Relaxed crystal structures

V2MoO5 (C2/m), relaxed in r2SCAN+U:
{"group": "C2/m", "cell": {"a": 5.517, "b": 3.035, "c": 11.249, "beta": 101.52}, "sites": [["V", "4i", 0.2062, 0, 0.6212], ["Mo", "2a", 0, 0, 0], ["O", "2d", 0, 0.5, 0.5], ["O", "4i", 0.1026, 0, 0.3139], ["O", "4i", 0.2993, 0, 0.9123]]}

V2MoO5 (C2/c), relaxed in r2SCAN+U:
{"group": "C2/c", "cell": {"a": 12.829, "b": 4.913, "c": 5.505, "beta": 101.51}, "sites": [["Mo", "4c", 0.25, 0.25, 0], ["V", "8f", 0.4406, 0.2485, 0.4388], ["O", "4e", 0, 0.445, 0.25], ["O", "8f", 0.197, 0.5863, 0.1557], ["O", "8f", 0.092, 0.0909, 0.9199]]}

V2MoO5 (P21/c), relaxed in r2SCAN+U:
{"group": "P2_1/c", "cell": {"a": 12.834, "b": 4.912, "c": 5.512, "beta": 101.37}, "sites": [["Mo", "4e", 0.1015, 0.9995, 0.2168], ["V", "4e", 0.2929, -0.0024, 0.6563], ["V", "4e", 0.4096, 0.4973, 0.7828], ["O", "4e", 0.0459, 0.3209, 0.3786], ["O", "4e", 0.1577, 0.8256, 0.5567], ["O", "4e", 0.2579, 0.3351, 0.8009], ["O", "4e", 0.3562, 0.8079, 0.9752], ["O", "4e", 0.4419, 0.3484, 0.1402]]}

V2MoO5 (Cc), relaxed in r2SCAN+U:
{"group": "Cc", "cell": {"a": 10.369, "b": 5.166, "c": 7.093, "beta": 112.67}, "sites": [["V", "4a", 0, 0.0051, 0], ["Mo", "4a", 0.1284, 0.5037, 0.2214], ["V", "4a", 0.8679, 0.4993, 0.7764], ["O", "4a", -0.0007, 0.816, 0.2489], ["O", "4a", 0.9204, 0.3525, 0.0548], ["O", "4a", 0.078, 0.6576, 0.9399], ["O", "4a", 0.3121, 0.3529, 0.8348], ["O", "4a", 0.6892, 0.6472, 0.1565]]}

V2MoO5 (C2/c), relaxed in r2SCAN+U:
{"group": "C2/c", "cell": {"a": 63.199, "b": 4.907, "c": 5.5, "beta": 91.85}, "sites": [["Mo", "4c", 0.25, 0.25, 0], ["Mo", "8f", 0.291, 0.2494, 0.3504], ["Mo", "8f", 0.3318, 0.2495, 0.7037], ["V", "8f", 0.37, 0.2481, 0.0691], ["V", "8f", 0.3934, 0.7477, 0.1517], ["V", "8f", 0.4292, 0.7528, 0.5112], ["V", "8f", 0.4529, 0.2514, 0.5975], ["V", "8f", 0.4879, 0.2476, 0.9578], ["O", "8f", 0.2619, 0.0617, 0.3112], ["O", "8f", 0.2791, 0.5635, 0.5396], ["O", "8f", 0.3028, 0.0653, 0.6636], ["O", "8f", 0.3204, 0.5666, 0.8897], ["O", "8f", 0.3432, 0.074, 0.0211], ["O", "8f", 0.3629, 0.5837, 0.228], ["O", "8f", 0.3827, 0.0582, 0.3634], ["O", "8f", 0.3995, 0.5972, 0.4948], ["O", "8f", 0.4231, 0.099, 0.6657], ["O", "8f", 0.4406, 0.5565, 0.7963], ["O", "8f", 0.4592, 0.093, 0.9424], ["O", "8f", 0.4818, 0.5968, 0.1106], ["O", "4e", 0, 0.5554, 0.25]]}

V2MoO5 (P2/c), relaxed in r2SCAN+U:
{"group": "P2/c", "cell": {"a": 10.05, "b": 5.261, "c": 7.108, "beta": 111.42}, "sites": [["Mo", "2a", 0, 0, 0], ["Mo", "2b", 0.5, 0.5, 0], ["V", "4g", 0.1331, 0.5012, 0.2227], ["V", "4g", 0.6274, 1.0029, 0.2165], ["O", "2e", 0, 0.7788, 0.25], ["O", "2f", 0.5, 0.2926, 0.25], ["O", "4g", 0.9195, 0.3568, 0.0587], ["O", "4g", 0.4211, 0.8531, 0.0609], ["O", "4g", 0.294, 0.3412, 0.8274], ["O", "4g", 0.8055, 0.826, 0.8258]]}

V2MoO5 (Cc), relaxed in r2SCAN+U:
{"group": "Cc", "cell": {"a": 10.054, "b": 5.259, "c": 7.098, "beta": 111.21}, "sites": [["Mo", "4a", 0, 0.0031, 0], ["V", "4a", 0.1313, 0.5023, 0.2234], ["V", "4a", 0.8711, 0.4976, 0.7848], ["O", "4a", 0.0019, 0.7843, 0.2482], ["O", "4a", 0.9216, 0.3541, 0.0637], ["O", "4a", 0.0809, 0.6456, 0.9439], ["O", "4a", 0.2939, 0.3469, 0.8281], ["O", "4a", 0.6932, 0.6686, 0.1705]]}

V2MoO5 (P-1), relaxed in r2SCAN+U:
{"group": "P-1", "cell": {"a": 5.644, "b": 5.722, "c": 7.07, "alpha": 108.71, "beta": 108.57, "gamma": 55.18}, "sites": [["Mo", "1a", 0, 0, 0], ["Mo", "1b", 0, 0, 0.5], ["V", "2i", 0.6329, 0.6351, 0.2227], ["V", "2i", 0.6304, 0.6257, 0.719], ["O", "2i", 0.2204, 0.7862, 0.2505], ["O", "2i", 0.5611, 0.2744, 0.0528], ["O", "2i", 0.2717, 0.5711, 0.5642], ["O", "2i", 0.6407, 0.9506, 0.3269], ["O", "2i", 0.9749, 0.6368, 0.829]]}

V2MoO5 (P2/c), relaxed in r2SCAN+U:
{"group": "P2/c", "cell": {"a": 10.364, "b": 5.133, "c": 7.13, "beta": 112.67}, "sites": [["V", "2a", 0, 0, 0], ["V", "2b", 0.5, 0.5, 0], ["V", "4g", 0.125, 0.5042, 0.2196], ["Mo", "4g", 0.6357, 0.0034, 0.2264], ["O", "2e", 0, 0.816, 0.25], ["O", "2f", 0.5, 0.318, 0.25], ["O", "4g", 0.9228, 0.342, 0.0559], ["O", "4g", 0.4208, 0.8446, 0.0574], ["O", "4g", 0.3091, 0.3546, 0.8429], ["O", "4g", 0.8144, 0.8429, 0.8367]]}

V2MoO5 (C2/c), relaxed in HSE06:
{"group": "C2/c", "cell": {"a": 10.179, "b": 5.178, "c": 7.094, "beta": 112.37}, "sites": [["V", "8f", 0.1271, 0.4915, 0.2154], ["Mo", "4a", 0, 0, 0], ["O", "4e", 0, 0.8118, 0.25], ["O", "8f", 0.0797, 0.3506, 0.4422], ["O", "8f", 0.1895, 0.1433, 0.159]]}
